Relaxed surfaces of OsNi3As4Se4 (P1)

Miller indices refer to the conventional cell with roughly a = 5.8 Å, b = 5.8 Å, c = 5.8 Å, alpha = 90.1°, beta = 90.0°, gamma = 90.0°. A slab's termination, or an adsorbate's site, needn't be the most stable one. Unless it was free, the lattice is the bulk crystal's, which may come from another functional.

A (100) slab (8 As, 6 Ni, 2 Os and 8 Se atoms), relaxed in r2SCAN with the first 12 atoms held:
24
Lattice="5.8713 0 0 0.0481 5.8777 0 0 0 24.6246" pbc="T T F"
As 2.159 3.668 10.094
As 5.136 5.163 10.105
Ni 5.822 2.975 10.813
Ni 2.918 5.857 10.817
Se 0.617 0.714 11.514
Se 3.561 2.246 11.539
Se 0.644 3.653 13.088
Se 3.577 5.197 13.086
Os 5.793 0.06 13.826
Ni 2.875 2.946 13.822
As 2.14 0.728 14.526
As 5.07 2.265 14.507
Se 0.812 3.569 7.189
Se 3.703 5.059 7.162
Ni 2.944 2.931 8.039
Os 5.888 5.788 8.009
As 2.22 0.662 8.501
As 5.136 2.178 8.478
As 2.291 3.652 16.122
As 5.272 5.186 16.113
Ni 2.969 0.037 16.611
Ni 0.072 2.904 16.599
Se 3.812 2.178 17.403
Se 0.866 0.768 17.46

A (010) slab (8 As, 6 Ni, 2 Os and 8 Se atoms), relaxed in r2SCAN with the first 12 atoms held:
24
Lattice="5.8713 0 0 -0.0412 5.8956 0 0 0 24.6408" pbc="T T F"
As 2.174 0.665 10.153
Se 0.61 3.549 10.152
Os 5.786 5.857 10.817
Ni 2.864 2.848 10.882
As 5.081 2.133 11.573
Se 3.523 5.113 11.554
As 2.104 2.114 13.068
Se 0.589 5.107 13.099
Ni 5.767 2.829 13.764
Ni 2.82 5.838 13.809
As 5.057 0.624 14.494
Se 3.506 3.551 14.497
Se 0.652 4.923 7.14
As 2.013 1.877 7.271
Ni 5.851 2.767 8.004
Ni 2.781 5.725 8.055
Se 3.553 3.466 8.427
As 5.139 0.531 8.506
As 2.083 0.603 16.155
Se 0.54 3.489 16.251
Ni 2.823 2.808 16.592
Os 5.633 5.79 16.6
As 4.84 1.978 17.38
Se 3.44 4.963 17.45

A (001) slab (8 As, 6 Ni, 2 Os and 8 Se atoms), relaxed in r2SCAN with the first 12 atoms held:
24
Lattice="5.8779 0 0 0.0301 5.8957 0 0 0 24.595" pbc="T T F"
As 2.204 3.797 10.107
As 5.174 5.261 10.143
Ni 2.92 0.074 10.855
Ni 5.887 3.079 10.854
Se 0.664 0.815 11.534
Se 3.615 2.362 11.531
As 0.685 3.806 13.072
As 3.613 5.3 13.061
Os 5.782 0.091 13.797
Ni 2.867 3.104 13.78
Se 2.184 0.834 14.485
Se 5.123 2.407 14.47
As 3.819 5.101 7.228
As 0.955 3.781 7.283
Os 0.033 5.863 8.036
Ni 2.999 3.051 8.099
Se 2.303 0.77 8.455
Se 5.23 2.318 8.45
As 2.263 3.797 16.142
As 5.239 5.306 16.13
Ni 2.953 0.164 16.619
Ni 0.048 3.009 16.609
Se 3.76 2.312 17.403
Se 0.82 0.868 17.473
